Relaxed structures from a DFT study of these cases:
- an O vacancy with 2 N in place of 2 O beside it near the interface of amorphous HfO2 on amorphous In2O3
- an O vacancy near the interface of amorphous HfO2 on amorphous In2O3

They can include metastable forms and reference structures, such as a clean host or a free molecule. Learned potentials proposed many of the starting structures, and made any amorphous part.

A periodic cell (Hf40In52N2O155, charge +3, net moment 1 μB), relaxed in r2SCAN:
249
Lattice="11 0 0 0 11 0 0 0 26.2338" pbc="T T T"
O 10.905 9.51 0.016
Hf 5.426 5.627 0.193
O 9.51 7.185 0.246
Hf 7.693 8.214 0.202
O 5.879 9.562 0.233
O 3.717 6.62 0.396
O 10.906 4.583 0.483
In 9.803 0.247 0.589
O 1.058 0.863 0.569
O 7.726 0.908 0.723
In 1.683 5.732 0.834
O 2.672 3.739 0.945
O 2.802 9.767 1.156
In 5.718 0.424 1.371
In 0.747 2.889 1.369
In 4.314 8.369 1.45
O 3.772 1.355 1.553
O 6.371 7.308 1.585
O 8.665 9.362 1.657
O 9.903 1.97 1.866
In 10.705 8.405 1.939
In 7.956 2.898 2.009
O 5.443 4.746 1.978
O 1.515 7.397 2.18
In 2.151 0.211 2.504
O 6.099 2.118 2.602
In 4.185 3.139 2.666
O 1.039 4.862 2.891
O 8.205 4.769 2.981
O 0.189 10.255 3.101
O 5.609 10.217 3.182
O 1.369 2.011 3.267
In 7.458 9.214 3.319
In 6.419 5.976 3.38
O 4.242 7.515 3.411
In 10.117 5.349 3.567
O 10.006 7.466 3.727
In 10.286 1.414 3.899
In 2.349 6.496 3.865
O 8.255 2.014 4.051
O 3.496 4.526 4.173
In 6.343 0.981 4.522
O 7.137 7.584 4.455
O 2.679 10.566 4.512
O 4.341 1.993 4.614
O 10.431 3.447 4.699
In 1.577 3.624 4.659
In 4.231 9.051 4.869
O 7.907 10.455 4.91
In 0.795 9.601 5.06
O 6.397 5.01 5.344
O 2.239 8.072 5.36
In 8.285 3.606 5.46
O 1.306 5.587 5.598
In 8.934 7.525 5.607
O 10.73 0.485 5.702
O 9.231 5.494 5.663
In 4.8 3.698 5.79
In 3.219 0.863 6.132
O 5.117 10.674 6.136
O 6.699 2.401 6.182
O 1.844 2.551 6.449
O 10.36 8.869 6.469
O 4.634 7.879 6.619
In 9.02 10.547 6.638
In 10.776 4.927 6.989
In 2.648 6.712 7.042
In 6.026 6.294 7.089
O 4.192 5.157 7.244
O 7.574 7.847 7.179
O 4.241 2.296 7.444
O 9.69 3.082 7.426
In 0.355 1.556 7.552
O 1.906 10.84 7.624
In 6.037 1.316 7.807
In 5.768 9.294 7.821
O 7.444 10.731 8.034
O 1.573 4.989 8.158
O 10.132 6.43 8.305
O 10.176 0.042 8.4
In 2.958 3.546 8.491
O 7.304 5.111 8.551
In 0.403 9.213 8.592
O 1.763 7.662 8.675
In 8.304 7.091 9.034
O 4.755 10.887 8.975
O 5.869 7.595 9.066
In 8.752 3.439 9.329
O 1.553 2.083 9.395
O 6.683 2.324 9.539
In 2.702 0.232 9.607
In 0.699 6.019 9.738
O 9.583 8.793 9.69
In 8.705 10.774 9.967
O 10.455 4.33 10.067
In 6.045 4.401 10.088
O 4.054 4.065 10.155
O 9.399 1.748 10.632
O 1.378 9.908 10.555
In 5.685 0.766 10.774
O 6.834 10.001 10.792
In 0.442 2.825 11.11
O 7.893 7.185 11.129
In 5.781 7.923 11.068
O 3.712 0.916 11.332
O 7.814 4.163 11.262
O 1.65 4.71 11.525
O 0.437 7.112 11.5
O 5.685 5.782 11.695
In 9.63 8.207 11.77
In 3.634 5.188 11.936
O 3.674 7.396 11.864
In 1.943 8.549 12.035
O 9.149 10.268 12.085
In 8.366 2.529 12.413
O 6.737 1.22 12.499
In 7.6 5.7 12.729
O 1.085 1.555 12.823
O 10.257 3.56 12.876
In 0.151 5.416 12.915
O 5.864 8.77 12.981
In 7.251 10.31 13.143
In 3.29 1.76 13.154
O 4.378 3.535 13.183
In 10.686 10.964 13.262
O 9.37 6.711 13.359
O 0.103 8.927 13.425
O 2.928 8.937 13.907
O 9.346 1.53 14.068
Hf 4.569 7.806 14.116
O 7.275 3.698 14.173
O 1.463 3.97 14.302
O 3.808 5.891 14.307
O 6.402 6.236 14.412
Hf 0.187 2.53 14.688
O 0.577 6.362 14.742
O 8.302 9.142 14.672
N 3.844 0.667 14.817
Hf 5.281 4.342 14.805
Hf 10.214 7.865 15.005
O 0.517 0.322 15.194
O 7.002 0.6 15.187
In 2.361 10.325 15.345
Hf 2.216 5.388 15.531
Hf 8.073 2.389 15.599
O 9.799 3.691 15.703
O 5.385 8.258 15.849
O 3.541 3.777 15.963
O 8.963 6.577 16.145
O 1.269 8.369 16.092
Hf 5.124 0.994 16.283
O 5.984 2.821 16.256
Hf 6.852 6.984 16.317
N 2.314 7.529 16.376
Hf 8.067 10.246 16.37
O 0.945 2.24 16.644
O 9.975 9.306 16.566
O 9.212 0.9 16.664
O 5.6 5.434 16.677
Hf 9.408 4.883 17.275
O 1.621 4.919 17.376
O 6.217 10.678 17.401
Hf 0.122 0.504 17.501
O 8.061 3.396 17.474
O 2.123 10.358 17.51
O 7.625 8.491 17.554
Hf 2.563 3.046 17.654
O 3.828 1.296 17.798
Hf 6.257 4.16 18.04
O 0.102 7.034 18.093
O 7.571 5.801 18.234
Hf 1.741 8.431 18.251
Hf 9.623 8.475 18.459
O 4.383 3.661 18.564
O 10.498 4.311 18.819
O 0.154 9.7 18.882
O 8.509 10.271 18.928
O 1.475 1.503 18.975
O 10.09 1.404 19.09
Hf 6.508 9.691 19.108
O 2.838 6.617 19.23
Hf 3.002 0.184 19.422
Hf 1.05 5.668 19.391
O 5.728 7.886 19.445
O 2.091 3.812 19.647
O 3.05 9.11 19.671
O 9.007 7.321 19.943
O 5 10.821 19.855
Hf 0.194 2.822 20.118
O 6.148 4.546 20.114
Hf 7.137 6.47 20.262
Hf 8.707 0.77 20.397
O 7.064 1.913 20.501
Hf 4.094 3.605 20.529
O 0.642 7.468 20.598
Hf 3.972 7.484 20.608
O 3.598 1.671 20.844
O 7.123 10.317 21.049
O 0.246 4.922 21.182
O 9.473 2.583 21.276
O 8.419 5.24 21.323
O 1.777 10.728 21.305
Hf 5.595 0.776 21.596
O 5.53 6.671 21.606
Hf 7.446 3.564 21.817
O 3.288 4.903 21.802
Hf 9.914 6.631 21.843
Hf 1.131 8.94 21.92
O 1.005 2.459 21.994
O 7.842 7.715 22.015
O 5.361 2.879 22.144
O 9.381 0.14 22.169
O 2.921 7.929 22.26
O 10.138 8.616 22.592
O 4.214 10.882 22.715
Hf 2.421 1.067 22.841
Hf 8.076 9.624 22.878
Hf 1.3 4.478 22.995
O 6.509 4.793 23.208
O 0.612 6.501 23.198
Hf 10.2 1.82 23.258
O 6.773 0.344 23.441
Hf 6.658 6.806 23.45
O 8.201 2.739 23.452
Hf 4.461 4.45 23.552
O 2.983 2.888 23.677
O 6.215 8.835 23.7
O 0.774 0.635 23.88
O 9.136 6.358 23.854
O 10.739 3.708 23.987
O 1.267 9.002 23.964
O 4.732 6.418 24.183
Hf 2.737 7.287 24.309
O 2.582 5.226 24.369
Hf 5.06 10.319 24.547
Hf 10.495 7.902 24.719
O 3.147 0.519 24.84
O 8.62 9.055 24.775
O 9.323 1.06 24.941
O 3.58 8.988 25.046
Hf 7.434 1.828 25.102
O 4.981 3.915 25.447
In 9.387 4.862 25.36
O 5.498 1.173 25.534
O 7.002 6.524 25.477
Hf 1.804 10.221 25.627
O 1.198 7.208 25.665
In 3.564 2.33 25.834
O 7.904 3.579 26.137

A periodic cell (Hf40In52N2O155, charge +3, net moment 1 μB), relaxed in r2SCAN:
249
Lattice="11 0 0 0 11 0 0 0 26.2338" pbc="T T T"
O 10.908 9.553 0.043
Hf 5.414 5.649 0.243
O 5.867 9.579 0.213
O 9.507 7.226 0.293
Hf 7.701 8.265 0.251
O 10.939 4.655 0.499
In 9.815 0.285 0.63
O 1.081 0.903 0.559
O 3.769 6.661 0.57
O 7.73 0.945 0.733
In 1.718 5.823 0.847
O 2.702 3.797 0.969
O 2.83 9.787 1.13
In 5.726 0.456 1.357
In 0.774 2.943 1.361
O 3.784 1.392 1.556
In 4.365 8.443 1.557
O 6.452 7.428 1.732
O 8.69 9.441 1.679
O 9.926 2.041 1.858
In 7.959 2.934 2.017
O 5.518 4.775 2.02
In 10.704 8.464 1.974
O 1.506 7.456 2.248
In 2.167 0.24 2.476
O 6.102 2.147 2.604
In 4.187 3.195 2.658
O 1.055 4.918 2.905
O 8.2 4.759 3.119
O 5.604 10.201 3.115
O 0.219 10.297 3.122
O 1.39 2.049 3.265
In 7.445 9.176 3.309
In 6.409 6.04 3.442
O 4.266 7.559 3.509
In 10.141 5.399 3.58
O 9.932 7.5 3.722
In 10.315 1.458 3.879
In 2.37 6.557 3.926
O 8.283 2.011 4.026
O 3.508 4.611 4.172
In 6.35 0.997 4.468
O 2.724 10.569 4.47
O 4.298 2.083 4.563
In 1.596 3.679 4.646
O 7.101 7.634 4.575
O 10.447 3.493 4.704
O 7.938 10.464 4.849
In 4.296 9.093 4.969
In 0.864 9.664 5.091
In 8.268 3.675 5.356
O 6.386 5.07 5.372
O 2.28 8.114 5.487
O 1.317 5.632 5.636
In 8.939 7.555 5.637
O 10.759 0.518 5.675
O 9.247 5.528 5.712
In 4.794 3.748 5.772
In 3.226 0.928 6.05
O 5.172 10.822 6.011
O 6.689 2.475 6.095
O 1.844 2.629 6.459
O 10.404 8.885 6.474
In 9.047 10.591 6.561
O 4.702 7.978 6.738
In 10.795 4.903 6.997
In 6.046 6.307 7.103
In 2.665 6.754 7.15
O 4.191 5.19 7.256
O 7.648 7.845 7.281
O 4.249 2.323 7.408
O 9.734 3.043 7.416
In 0.363 1.555 7.528
O 1.909 10.883 7.491
In 6.027 1.27 7.628
O 7.485 10.768 7.934
In 5.944 9.203 8.04
O 1.591 5.051 8.195
O 10.214 6.448 8.338
O 10.178 0.012 8.367
In 2.941 3.554 8.437
O 7.389 4.999 8.519
In 0.346 9.157 8.539
O 4.702 10.828 8.769
O 1.827 7.687 8.914
In 8.358 6.968 9.079
O 5.883 7.317 9.07
In 8.746 3.287 9.293
O 1.55 2.1 9.379
O 6.689 2.202 9.44
In 2.712 0.296 9.464
In 0.651 5.915 9.829
O 9.627 8.743 9.789
In 8.719 10.667 9.918
O 10.449 4.193 10.026
In 6.043 4.315 9.982
O 4.056 3.932 10.136
O 6.77 9.705 10.268
O 1.308 10.035 10.362
In 5.769 0.506 10.505
O 9.335 1.599 10.688
In 5.858 7.743 11.058
O 3.832 0.778 11.2
In 0.461 2.78 11.165
O 7.793 4.017 11.205
O 7.955 7.062 11.164
In 2.101 8.447 11.346
O 1.619 4.723 11.55
O 5.727 5.643 11.62
O 0.429 7.143 11.562
O 3.739 7.271 11.707
In 3.658 5.085 11.882
In 9.586 8.181 11.896
O 8.778 10.184 12.177
O 6.502 1.064 12.43
In 8.261 2.421 12.389
In 7.63 5.532 12.707
O 0.875 1.447 12.837
O 5.705 8.826 12.84
O 10.228 3.606 12.874
In 4.403 1.577 12.982
In 0.172 5.491 13.027
O 4.487 3.577 13.174
In 10.425 10.974 13.235
O 2.7 9.047 13.316
O 9.354 6.599 13.429
In 7.057 10.22 13.473
O 10.713 8.996 13.647
Hf 4.248 7.889 13.931
O 9.234 1.536 14.042
O 7.237 3.594 14.119
O 3.767 5.895 14.16
O 6.382 6.176 14.291
O 1.341 4.164 14.354
In 2.246 10.641 14.525
Hf 0.126 2.598 14.586
N 4.113 0.455 14.657
Hf 5.315 4.416 14.813
O 0.61 6.609 14.952
O 8.051 8.845 14.968
O 0.476 0.411 15.219
O 7.036 0.457 15.221
Hf 10.016 7.833 15.175
Hf 2.242 5.511 15.513
O 5.289 8.379 15.545
Hf 8.022 2.326 15.621
O 9.69 3.627 15.707
N 2.888 7.787 15.922
O 3.542 3.89 15.953
O 2.252 8.998 16.023
Hf 6.799 7.206 16.085
O 5.916 2.778 16.191
O 8.848 6.448 16.178
Hf 5.057 0.946 16.349
O 9.248 0.903 16.645
O 0.979 2.434 16.558
Hf 8.109 10.184 16.621
O 5.695 5.516 16.667
O 9.948 9.141 16.826
Hf 9.255 4.824 17.326
Hf 0.167 0.797 17.437
O 1.757 5.101 17.401
O 7.959 3.286 17.502
O 7.25 8.512 17.547
O 6.293 10.9 17.532
O 3.508 0.988 17.584
Hf 2.559 3.188 17.656
Hf 6.218 4.16 18.03
Hf 2.211 8.368 17.953
O 0.5 7.364 18.091
O 1.154 10.132 18.242
O 7.639 5.626 18.409
O 4.434 3.322 18.547
O 10.577 4.472 18.757
O 8.542 10.273 18.802
O 1.524 1.711 18.956
Hf 10.121 8.755 18.989
O 10.111 1.555 19.054
Hf 6.525 9.738 19.166
O 2.942 6.689 19.275
Hf 1.099 5.807 19.399
O 3.318 9.19 19.4
Hf 2.961 0.246 19.522
O 2.159 3.984 19.631
O 5.773 7.955 19.587
O 8.993 7.404 19.849
O 5.027 10.937 19.897
Hf 0.223 2.955 20.144
O 6.021 4.576 20.091
Hf 7.138 6.493 20.252
Hf 8.949 0.632 20.47
Hf 4.117 3.653 20.541
O 10.448 10.036 20.479
O 7.226 1.872 20.612
O 0.46 7.604 20.591
Hf 4.007 7.617 20.675
O 3.599 1.738 20.875
O 7.227 10.3 21.05
O 0.265 5.001 21.162
O 9.596 2.54 21.33
O 8.437 5.222 21.284
O 1.923 10.784 21.28
Hf 5.689 0.833 21.612
O 5.471 6.657 21.637
Hf 7.476 3.556 21.844
O 3.253 4.882 21.861
Hf 9.859 6.643 21.897
Hf 0.854 9.176 21.881
O 1.093 2.55 21.987
O 7.825 7.658 22.011
O 5.391 2.908 22.138
O 2.755 8.059 22.147
O 9.271 0.238 22.436
O 10.007 8.608 22.722
O 4.264 10.956 22.723
Hf 2.503 1.137 22.847
Hf 8.049 9.632 22.925
Hf 1.317 4.53 23.003
O 6.502 4.827 23.222
O 0.569 6.521 23.211
Hf 10.248 1.859 23.309
O 6.78 0.373 23.491
O 8.236 2.825 23.495
Hf 6.611 6.831 23.476
Hf 4.453 4.511 23.577
O 6.184 8.871 23.649
O 0.818 0.632 23.802
O 3.016 2.928 23.752
O 9.098 6.362 23.906
O 1.169 9.059 23.937
O 10.773 3.754 24.015
O 4.673 6.486 24.175
Hf 2.649 7.367 24.17
O 2.556 5.301 24.39
Hf 5.051 10.357 24.553
Hf 10.464 7.941 24.771
O 8.586 9.114 24.844
O 3.157 0.542 24.854
O 9.389 1.203 25.035
O 3.536 9.014 24.953
Hf 7.457 1.864 25.119
In 9.412 4.851 25.367
O 5.505 1.226 25.545
O 4.969 3.977 25.476
O 6.928 6.618 25.526
Hf 1.809 10.221 25.608
O 1.232 7.302 25.665
In 3.572 2.358 25.854
O 7.888 3.635 26.172

A periodic cell (Hf40In52N2O155, charge +2), relaxed in r2SCAN:
249
Lattice="11 0 0 0 11 0 0 0 26.2338" pbc="T T T"
O 10.872 9.506 0.02
Hf 7.693 8.168 0.235
O 5.817 9.486 0.247
Hf 5.546 5.518 0.336
O 9.496 7.161 0.268
O 10.975 4.581 0.437
O 3.855 6.487 0.525
In 9.814 0.252 0.617
O 1.059 0.845 0.559
O 7.724 0.887 0.722
In 1.771 5.726 0.666
O 2.716 3.708 0.973
O 2.79 9.706 1.105
In 5.728 0.362 1.386
In 0.77 2.906 1.402
In 4.305 8.317 1.444
O 3.78 1.299 1.578
O 6.48 7.207 1.654
O 8.66 9.357 1.674
O 9.911 1.989 1.881
In 10.71 8.364 1.928
In 7.941 2.874 2.044
O 5.566 4.627 2.098
O 1.51 7.311 2.123
In 2.14 0.163 2.462
O 6.109 2.034 2.633
In 4.192 3.076 2.699
O 1.043 4.796 2.892
O 8.252 4.72 3.054
O 0.205 10.21 3.091
O 5.634 10.163 3.203
O 1.387 1.969 3.279
In 7.486 9.162 3.345
O 4.248 7.502 3.41
In 6.492 5.935 3.461
In 10.161 5.338 3.608
O 10.002 7.457 3.741
In 2.362 6.455 3.826
In 10.305 1.406 3.903
O 8.269 1.974 4.074
O 3.514 4.503 4.182
In 6.359 0.931 4.547
O 7.141 7.57 4.529
O 2.7 10.539 4.487
O 4.357 1.976 4.634
O 10.447 3.418 4.734
In 1.589 3.605 4.663
In 4.254 9.026 4.878
O 7.922 10.414 4.932
In 0.819 9.588 5.059
O 2.253 8.043 5.346
O 6.428 4.986 5.409
In 8.312 3.573 5.478
O 1.297 5.58 5.583
O 10.741 0.461 5.695
O 9.248 5.478 5.685
In 8.954 7.506 5.656
In 4.82 3.68 5.805
In 3.229 0.846 6.112
O 5.132 10.652 6.141
O 6.712 2.368 6.197
O 1.858 2.551 6.454
O 10.386 8.861 6.484
O 4.643 7.866 6.655
In 9.026 10.541 6.65
In 10.784 4.908 7.01
In 2.647 6.71 7.042
In 6.036 6.279 7.149
O 4.192 5.145 7.241
O 7.593 7.839 7.227
O 9.677 3.057 7.407
In 0.36 1.544 7.537
O 4.245 2.274 7.455
O 1.916 10.844 7.568
In 6.041 1.298 7.828
In 5.79 9.263 7.867
O 1.59 5.008 8.147
O 7.452 10.716 8.057
O 10.146 6.455 8.301
O 10.174 0.034 8.398
In 2.975 3.558 8.477
O 7.322 5.098 8.577
In 0.371 9.184 8.572
O 1.786 7.665 8.714
O 4.764 10.863 8.971
In 8.32 7.086 9.09
O 5.9 7.56 9.127
In 8.743 3.402 9.313
O 1.56 2.104 9.366
In 2.718 0.275 9.534
O 6.683 2.305 9.565
In 0.693 6.001 9.744
O 9.591 8.784 9.75
O 10.484 4.283 9.965
In 8.703 10.743 9.995
O 4.077 4.097 10.134
In 6.079 4.399 10.141
O 1.349 9.971 10.422
O 9.406 1.729 10.62
In 5.688 0.712 10.797
O 6.807 9.943 10.791
In 0.453 2.846 11.099
O 7.924 7.169 11.19
In 5.859 7.92 11.158
O 3.704 0.958 11.272
O 7.875 4.177 11.25
O 1.639 4.756 11.52
O 0.433 7.143 11.481
In 2.006 8.524 11.712
O 5.735 5.737 11.779
O 3.748 7.364 11.801
In 3.654 5.165 11.925
In 9.625 8.219 11.888
O 9.098 10.289 12.123
In 8.364 2.519 12.373
O 6.741 1.204 12.5
O 1.073 1.564 12.79
O 10.277 3.603 12.846
In 7.657 5.68 12.81
In 0.16 5.492 12.969
In 3.29 1.73 13.128
O 5.907 8.78 13.136
O 4.374 3.511 13.182
In 7.271 10.341 13.303
In 10.664 10.967 13.293
O 9.42 6.689 13.419
O 0.032 8.945 13.474
O 2.884 9.09 13.474
O 9.332 1.554 14.026
O 7.271 3.708 14.119
Hf 4.369 7.871 14.06
O 1.485 3.999 14.25
O 3.804 5.897 14.203
O 6.444 6.232 14.5
Hf 0.156 2.582 14.619
N 3.845 0.562 14.734
Hf 5.318 4.367 14.77
O 0.656 6.42 14.828
O 8.514 9.239 14.815
In 2.335 10.206 15.13
O 0.552 0.458 15.199
O 7.013 0.557 15.193
Hf 10.365 8.033 15.229
Hf 2.267 5.359 15.448
Hf 8.045 2.369 15.563
O 9.75 3.724 15.636
O 3.542 3.752 15.92
O 1.215 8.672 15.944
O 5.16 8.17 16.004
N 3.67 8.185 16.076
Hf 5.06 0.993 16.239
O 5.963 2.809 16.18
O 9.008 6.607 16.201
Hf 6.891 6.942 16.415
Hf 8.127 10.268 16.539
O 9.226 1.009 16.631
O 0.922 2.453 16.599
O 5.528 5.407 16.696
O 9.994 9.394 16.97
Hf 9.355 4.883 17.228
Hf 0.136 0.769 17.427
O 8.026 3.384 17.438
O 1.787 5.116 17.357
O 7.385 8.56 17.447
O 6.182 10.818 17.43
O 3.601 1.143 17.627
Hf 2.571 3.135 17.668
Hf 2.234 8.351 17.675
Hf 6.226 4.113 18.007
O 1.443 10.268 18.049
O 0.455 7.353 18.086
O 7.524 5.779 18.179
O 4.433 3.396 18.559
O 10.575 4.488 18.727
O 8.456 10.342 18.814
Hf 10.048 8.702 18.947
O 1.494 1.705 18.954
O 10.087 1.553 19.053
Hf 6.503 9.738 19.082
O 2.932 6.687 19.212
O 3.332 9.181 19.222
Hf 2.953 0.214 19.417
Hf 1.102 5.826 19.367
O 5.796 7.911 19.412
O 2.15 3.977 19.617
O 8.904 7.389 19.82
O 5.01 10.891 19.892
Hf 0.208 2.955 20.12
O 6.109 4.537 20.072
Hf 7.089 6.477 20.241
Hf 8.919 0.621 20.441
O 10.487 10.023 20.36
Hf 4.115 3.638 20.54
Hf 3.979 7.708 20.514
O 7.206 1.85 20.591
O 0.387 7.55 20.577
O 3.606 1.731 20.843
O 7.181 10.262 21.049
O 0.255 4.969 21.145
O 8.448 5.189 21.212
O 1.936 10.756 21.23
O 9.572 2.531 21.329
O 5.42 6.705 21.505
Hf 5.668 0.804 21.586
Hf 7.471 3.542 21.816
Hf 0.832 9.159 21.806
O 3.222 4.811 21.891
Hf 9.853 6.595 21.868
O 1.08 2.517 21.96
O 7.785 7.593 22.016
O 2.722 8.074 22.023
O 5.388 2.883 22.136
O 9.272 0.187 22.399
O 9.976 8.574 22.669
O 4.253 10.945 22.723
Hf 2.479 1.102 22.808
Hf 8.024 9.6 22.896
Hf 1.311 4.484 22.981
O 6.453 4.848 23.138
O 0.641 6.511 23.142
Hf 10.226 1.829 23.285
Hf 6.453 6.852 23.41
O 6.775 0.357 23.508
O 8.199 2.824 23.504
Hf 4.426 4.455 23.591
O 6.134 8.882 23.612
O 0.799 0.616 23.777
O 3.004 2.872 23.76
O 9.22 6.299 23.896
O 1.135 9.053 23.866
O 10.76 3.71 23.983
O 4.541 6.487 23.973
Hf 2.59 7.33 24.034
O 2.501 5.25 24.438
Hf 5.009 10.331 24.545
Hf 10.446 7.902 24.72
O 8.549 9.04 24.816
O 3.127 0.487 24.852
O 3.498 8.954 24.905
O 9.367 1.177 25.021
Hf 7.432 1.817 25.108
In 9.408 4.78 25.35
O 6.872 6.583 25.421
O 4.991 3.928 25.471
O 5.484 1.161 25.576
O 1.235 7.313 25.608
Hf 1.779 10.151 25.576
In 3.565 2.29 25.86
O 7.843 3.621 26.189

A periodic cell (Hf40In52N2O155, charge +2), relaxed in r2SCAN:
249
Lattice="11 0 0 0 11 0 0 0 26.2338" pbc="T T T"
O 10.879 9.495 0.005
Hf 7.711 8.154 0.227
O 5.835 9.473 0.233
Hf 5.553 5.506 0.339
O 9.519 7.148 0.262
O 10.996 4.585 0.425
O 3.87 6.481 0.528
In 9.834 0.24 0.622
O 1.073 0.836 0.554
In 1.792 5.723 0.646
O 7.737 0.876 0.732
O 2.729 3.695 0.973
O 2.799 9.696 1.094
In 5.737 0.349 1.378
In 0.78 2.908 1.404
In 4.317 8.314 1.441
O 3.792 1.284 1.571
O 6.495 7.201 1.652
O 8.671 9.342 1.668
O 9.922 1.986 1.874
In 10.723 8.347 1.915
In 7.948 2.863 2.047
O 5.576 4.616 2.101
O 1.519 7.294 2.117
In 2.143 0.154 2.45
O 6.113 2.022 2.629
In 4.196 3.065 2.696
O 1.045 4.781 2.892
O 8.263 4.713 3.052
O 0.205 10.204 3.075
O 5.635 10.149 3.194
O 1.396 1.96 3.277
In 7.492 9.155 3.338
O 4.258 7.492 3.405
In 6.503 5.93 3.457
In 10.17 5.336 3.615
O 10.021 7.456 3.744
In 2.37 6.44 3.817
In 10.312 1.402 3.898
O 8.274 1.965 4.071
O 3.515 4.495 4.18
In 6.36 0.927 4.543
O 7.157 7.562 4.524
O 2.693 10.537 4.489
O 4.359 1.97 4.633
O 10.448 3.409 4.733
In 1.589 3.598 4.665
In 4.248 9.024 4.864
O 7.916 10.409 4.93
In 0.81 9.573 5.04
O 2.252 8.034 5.324
O 6.43 4.982 5.404
In 8.32 3.568 5.476
O 1.294 5.571 5.583
O 10.746 0.458 5.692
O 9.254 5.475 5.689
In 8.963 7.505 5.658
In 4.82 3.679 5.802
In 3.225 0.842 6.117
O 5.126 10.652 6.139
O 6.715 2.367 6.19
O 1.86 2.544 6.455
O 10.385 8.867 6.48
O 4.64 7.867 6.639
In 9.027 10.542 6.645
In 10.783 4.92 7.029
In 2.646 6.709 7.025
In 6.036 6.285 7.13
O 4.195 5.147 7.239
O 7.588 7.846 7.217
O 9.676 3.064 7.411
In 0.359 1.551 7.537
O 4.244 2.281 7.453
O 1.91 10.845 7.596
In 6.039 1.306 7.823
In 5.779 9.272 7.852
O 7.448 10.724 8.049
O 1.593 5.016 8.155
O 10.141 6.476 8.306
O 10.17 0.05 8.399
In 2.975 3.563 8.486
O 7.312 5.108 8.57
In 0.387 9.21 8.584
O 1.776 7.68 8.671
O 4.756 10.874 8.971
In 8.307 7.1 9.083
O 5.895 7.58 9.116
In 8.735 3.424 9.312
O 1.555 2.11 9.372
In 2.705 0.267 9.562
O 6.681 2.318 9.56
In 0.711 6.046 9.744
O 9.586 8.81 9.729
O 10.473 4.323 9.95
In 8.69 10.768 9.982
In 6.056 4.415 10.125
O 4.06 4.097 10.156
O 1.353 9.964 10.487
O 9.399 1.75 10.635
In 5.684 0.727 10.785
O 6.811 9.964 10.798
In 0.444 2.893 11.082
In 5.787 7.925 11.143
O 7.855 4.199 11.244
O 7.918 7.197 11.178
O 3.705 0.954 11.287
O 1.638 4.78 11.498
O 0.439 7.174 11.498
O 5.721 5.775 11.74
O 3.681 7.401 11.789
In 9.633 8.25 11.837
In 3.644 5.233 11.934
In 1.979 8.595 11.907
O 9.09 10.294 12.121
In 8.332 2.546 12.378
O 6.722 1.207 12.503
O 1.085 1.633 12.783
O 10.257 3.661 12.834
In 7.654 5.72 12.768
In 0.183 5.519 12.959
In 3.302 1.811 13.099
O 5.873 8.759 13.086
In 10.649 0.048 13.231
O 4.378 3.57 13.175
In 7.231 10.315 13.253
O 9.419 6.778 13.421
O 0.115 9.03 13.459
O 3.005 9.167 13.628
O 9.342 1.606 14.01
O 7.265 3.696 14.11
O 3.877 5.937 14.233
O 1.467 4.121 14.272
Hf 4.456 7.911 14.253
O 6.515 6.205 14.485
Hf 0.173 2.674 14.6
N 3.825 0.706 14.77
Hf 5.312 4.405 14.781
O 0.623 6.489 14.794
O 8.458 9.191 14.788
Hf 10.293 8.002 15.124
In 2.276 10.406 15.122
O 0.502 0.497 15.156
O 7.024 0.583 15.183
Hf 2.275 5.531 15.529
Hf 8.054 2.406 15.553
O 9.753 3.75 15.651
O 5.537 8.321 15.866
O 1.493 8.585 15.876
O 3.541 3.885 15.957
N 2.764 7.718 15.998
Hf 5.099 1 16.247
O 5.959 2.833 16.205
O 9.079 6.626 16.208
Hf 6.929 7.018 16.362
Hf 8.124 10.293 16.485
O 9.22 1.007 16.608
O 0.943 2.447 16.578
O 5.586 5.477 16.69
O 10.118 9.457 16.802
Hf 9.364 4.892 17.267
Hf 0.144 0.786 17.407
O 8.032 3.389 17.44
O 1.672 5.102 17.383
O 6.16 10.669 17.35
O 7.733 8.508 17.62
O 3.703 1.228 17.671
Hf 2.568 3.195 17.659
O 1.624 10.367 17.824
Hf 2.128 8.349 17.866
Hf 6.238 4.154 18.003
O 7.568 5.776 18.21
O 0.367 7.421 18.175
O 4.41 3.526 18.563
Hf 9.742 8.673 18.736
O 8.42 10.47 18.744
O 10.539 4.473 18.793
O 1.514 1.713 18.937
O 10.117 1.539 19.052
Hf 6.506 9.742 19.08
O 2.892 6.705 19.218
O 3.308 9.198 19.319
Hf 2.985 0.254 19.402
Hf 1.063 5.803 19.438
O 5.818 7.907 19.397
O 2.141 3.984 19.646
O 9.011 7.256 19.889
O 5.043 10.922 19.856
Hf 0.228 2.929 20.146
O 6.144 4.511 20.084
Hf 7.127 6.445 20.241
O 10.465 9.86 20.164
Hf 8.933 0.619 20.424
Hf 3.998 7.673 20.539
O 7.227 1.825 20.592
Hf 4.124 3.643 20.552
O 0.526 7.389 20.731
O 3.611 1.732 20.836
O 7.21 10.238 21.022
O 0.249 4.892 21.203
O 1.885 10.77 21.198
O 9.581 2.494 21.335
O 8.443 5.155 21.257
O 5.447 6.67 21.499
Hf 5.684 0.791 21.589
Hf 0.816 9.12 21.739
Hf 7.476 3.512 21.828
O 3.232 4.805 21.91
Hf 9.879 6.544 21.881
O 1.085 2.475 21.983
O 7.792 7.588 22.004
O 2.77 8.07 22.043
O 5.398 2.855 22.139
O 9.357 0.112 22.345
O 9.998 8.534 22.642
O 4.259 10.912 22.696
Hf 2.478 1.064 22.808
Hf 8.048 9.564 22.877
Hf 1.322 4.438 23.032
O 6.459 4.811 23.162
O 0.62 6.435 23.244
Hf 10.235 1.784 23.29
Hf 6.496 6.817 23.414
O 6.794 0.333 23.471
O 8.218 2.783 23.505
Hf 4.438 4.436 23.611
O 6.153 8.851 23.603
O 0.818 0.598 23.819
O 2.998 2.853 23.761
O 1.145 9.03 23.823
O 9.18 6.281 23.898
O 10.766 3.653 24.014
O 4.571 6.465 23.978
Hf 2.614 7.316 24.032
O 2.528 5.232 24.473
Hf 5.024 10.301 24.529
Hf 10.471 7.873 24.706
O 3.15 0.458 24.84
O 8.566 9.007 24.793
O 3.516 8.936 24.896
O 9.358 1.103 25.002
Hf 7.445 1.793 25.113
In 9.417 4.768 25.35
O 6.888 6.561 25.431
O 5 3.902 25.487
O 5.502 1.133 25.556
O 1.278 7.355 25.622
Hf 1.782 10.122 25.552
In 3.565 2.262 25.86
O 7.865 3.591 26.185
